Relaxed structures: I4/mmm Bi2O2Se(103) on P-4m2 InGaP2(100) [zincblende (110)]

2 cells of Bi2O2Se(103) on 3 of InGaP2(100), with [010] along [010]; the film is strained by +2.6% and +1.4% in the plane and −1.8% along its normal. The learned potential PET-MAD placed the film on the substrate, for up to three pairs of terminations. DFT then relaxed up to 6 Å on each side of the interface, with the rest of the substrate held and the rest of the film rigid, and the same atoms of each slab alone.

The strained slab of I4/mmm Bi2O2Se(103) alone (32 Bi, 32 O and 16 Se atoms), relaxed in r2SCAN+rVV10:
80
Lattice="3.9847 0 0 0 17.1277 0 0 0 33.6" pbc="T T F"
O 3.723 6.962 6.518
O 2.011 15.525 6.518
Bi 2.017 0.571 7.049
Bi 3.718 9.135 7.05
Se 0.014 3.091 7.316
Se 1.738 11.655 7.314
Bi 1.446 6.074 7.367
Bi 0.301 14.639 7.364
O 1.739 8.264 7.836
O 0.011 16.829 7.834
O 1.962 0.924 9.226
O 3.775 9.487 9.227
Bi 1.919 3.214 9.588
Bi 3.838 11.778 9.588
Se 0.038 5.939 9.833
Se 1.703 14.501 9.832
Bi 0.011 0.141 10.167
Bi 1.746 8.704 10.167
O 3.942 2.296 10.61
O 1.794 10.859 10.61
O 1.873 3.686 11.99
O 3.865 12.25 11.99
Bi 1.875 5.952 12.472
Bi 3.867 14.516 12.472
Se 1.869 0.064 12.662
Se 3.861 8.628 12.662
Bi 3.868 2.816 12.849
Bi 1.876 11.38 12.849
O 3.864 5.053 13.337
O 1.871 13.617 13.337
O 1.873 6.404 14.751
O 3.865 14.968 14.751
Bi 3.867 0.106 15.233
Bi 1.875 8.67 15.233
Se 1.869 2.783 15.423
Se 3.861 11.346 15.423
Bi 3.868 5.535 15.61
Bi 1.876 14.098 15.61
O 3.864 7.772 16.098
O 1.871 16.335 16.098
O 3.865 0.559 17.511
O 1.873 9.123 17.511
Bi 3.867 2.825 17.994
Bi 1.875 11.388 17.994
Se 1.869 5.501 18.184
Se 3.861 14.065 18.184
Bi 3.868 8.253 18.371
Bi 1.876 16.817 18.371
O 1.871 1.926 18.859
O 3.864 10.49 18.859
O 3.865 3.277 20.272
O 1.873 11.841 20.272
Bi 3.867 5.543 20.755
Bi 1.875 14.107 20.755
Se 1.869 8.219 20.945
Se 3.861 16.783 20.945
Bi 1.876 2.407 21.132
Bi 3.868 10.971 21.132
O 1.871 4.644 21.619
O 3.864 13.208 21.619
O 3.849 6.037 22.986
O 1.857 14.601 22.986
Bi 3.786 8.211 23.414
Bi 1.793 16.775 23.414
Se 0.023 2.356 23.747
Se 2.015 10.92 23.747
Bi 1.824 5.13 24.021
Bi 3.816 13.694 24.021
O 1.825 7.403 24.368
O 3.817 15.967 24.368
O 1.78 0.066 25.77
O 3.772 8.63 25.77
Bi 1.484 2.276 26.206
Bi 3.477 10.84 26.206
Se 3.874 5.185 26.267
Se 1.882 13.749 26.267
Bi 1.75 7.788 26.55
Bi 3.742 16.352 26.55
O 3.748 1.383 27.062
O 1.756 9.946 27.062

The interface (32 Bi, 18 Ga, 18 In, 32 O, 36 P and 16 Se atoms), relaxed in r2SCAN+rVV10:
152
Lattice="3.9847 0 0 0 17.1277 0 0 0 60.48" pbc="T T F"
P 3.98 1.449 7.803
P 3.98 7.159 7.803
P 3.98 12.868 7.803
Ga 1.989 2.497 8.498
Ga 1.989 8.206 8.498
Ga 1.989 13.915 8.498
In 0.002 0.016 9.94
In 0.002 5.725 9.94
In 0.002 11.434 9.94
P 1.992 4.179 10.115
P 1.992 9.888 10.115
P 1.992 15.597 10.115
P 0.002 1.523 12.024
P 0.002 7.232 12.024
P 0.002 12.941 12.024
Ga 1.995 2.837 12.089
Ga 1.995 8.547 12.089
Ga 1.995 14.256 12.089
In 0 0 14.047
P 1.992 4.161 14.047
In 0 5.709 14.047
P 1.992 9.87 14.047
In 0 11.419 14.047
P 1.992 15.579 14.047
P 0 1.548 16.039
Ga 1.992 2.855 16.039
P 0 7.257 16.039
Ga 1.992 8.564 16.039
P 0 12.967 16.039
Ga 1.992 14.273 16.039
In 0 0 18.032
P 1.992 4.161 18.032
In 0 5.709 18.032
P 1.992 9.87 18.032
In 0 11.419 18.032
P 1.992 15.579 18.032
P 0 1.548 20.024
Ga 1.992 2.855 20.024
P 0 7.257 20.024
Ga 1.992 8.564 20.024
P 0 12.967 20.024
Ga 1.992 14.273 20.024
In 0 0 22.016
P 1.992 4.161 22.016
In 0 5.709 22.016
P 1.992 9.87 22.016
In 0 11.419 22.016
P 1.992 15.579 22.016
P 0 1.548 24.009
Ga 1.992 2.855 24.009
P 0 7.257 24.009
Ga 1.992 8.564 24.009
P 0 12.967 24.009
Ga 1.992 14.273 24.009
P 2.004 9.918 25.94
P 2.002 4.133 26.026
In 0.013 5.687 25.981
In 0.01 11.441 26.005
P 1.991 15.549 26.028
In 3.984 17.115 26.033
P 0.048 7.357 27.849
Ga 2.04 8.661 27.93
Ga 1.982 2.851 28.045
Ga 1.974 14.206 28.019
P 3.979 1.536 28.082
P 3.975 12.897 28.065
P 2.054 4.347 29.884
In 0.081 5.954 29.894
In 0.06 11.169 29.925
P 2.004 15.389 30.042
In 0.014 17.012 29.972
P 2.052 9.636 30.083
O 2.043 3.638 31.359
O 3.949 12.387 31.799
Bi 2.555 7.111 32.095
Se 3.163 0.517 32.425
Bi 0.038 14.649 32.365
Bi 3.898 3.412 32.815
Bi 2.343 11.6 33.036
Se 0.033 9.15 33.069
O 3.826 5.578 33.312
O 2.072 13.885 33.354
O 0.069 15.296 34.764
O 1.974 6.827 34.948
Se 2.05 3.069 35.021
Bi 0.04 0.362 35.279
Bi 2.001 8.933 35.388
Se 3.895 11.852 35.406
Bi 3.942 5.926 35.491
Bi 2.099 14.426 35.598
O 2.069 16.682 36.13
O 3.976 8.106 36.258
O 0.022 0.871 37.624
O 2.015 9.435 37.624
Bi 0.024 3.137 38.107
Bi 2.017 11.701 38.107
Se 2.011 5.813 38.297
Se 0.018 14.377 38.297
Bi 2.018 0.002 38.484
Bi 0.026 8.565 38.484
O 2.013 2.239 38.971
O 0.021 10.802 38.971
O 0.022 3.589 40.385
O 2.015 12.153 40.385
Bi 0.024 5.855 40.868
Bi 2.017 14.419 40.868
Se 2.011 8.531 41.058
Se 0.018 17.095 41.058
Bi 2.018 2.72 41.245
Bi 0.026 11.284 41.245
O 2.013 4.957 41.732
O 0.021 13.521 41.732
O 0.022 6.308 43.146
O 2.015 14.871 43.146
Bi 2.017 0.01 43.629
Bi 0.024 8.573 43.629
Se 0.018 2.686 43.819
Se 2.011 11.25 43.819
Bi 2.018 5.438 44.006
Bi 0.026 14.002 44.006
O 2.013 7.675 44.493
O 0.021 16.239 44.493
O 2.015 0.462 45.907
O 0.022 9.026 45.907
Bi 2.017 2.728 46.389
Bi 0.024 11.292 46.389
Se 0.018 5.404 46.579
Se 2.011 13.968 46.579
Bi 2.018 8.156 46.767
Bi 0.026 16.72 46.767
O 0.021 1.83 47.254
O 2.013 10.393 47.254
O 1.999 3.223 48.62
O 0.006 11.786 48.62
Bi 1.935 5.396 49.048
Bi 3.927 13.96 49.048
Se 0.165 8.105 49.381
Se 2.157 16.669 49.381
Bi 3.958 2.316 49.656
Bi 1.966 10.879 49.656
O 3.959 4.588 50.003
O 1.967 13.152 50.003
O 1.922 5.815 51.404
O 3.914 14.379 51.404
Bi 1.626 8.025 51.84
Bi 3.619 16.589 51.84
Se 2.024 2.37 51.901
Se 0.032 10.934 51.901
Bi 3.884 4.973 52.185
Bi 1.892 13.537 52.185
O 3.89 7.132 52.696
O 1.898 15.695 52.696
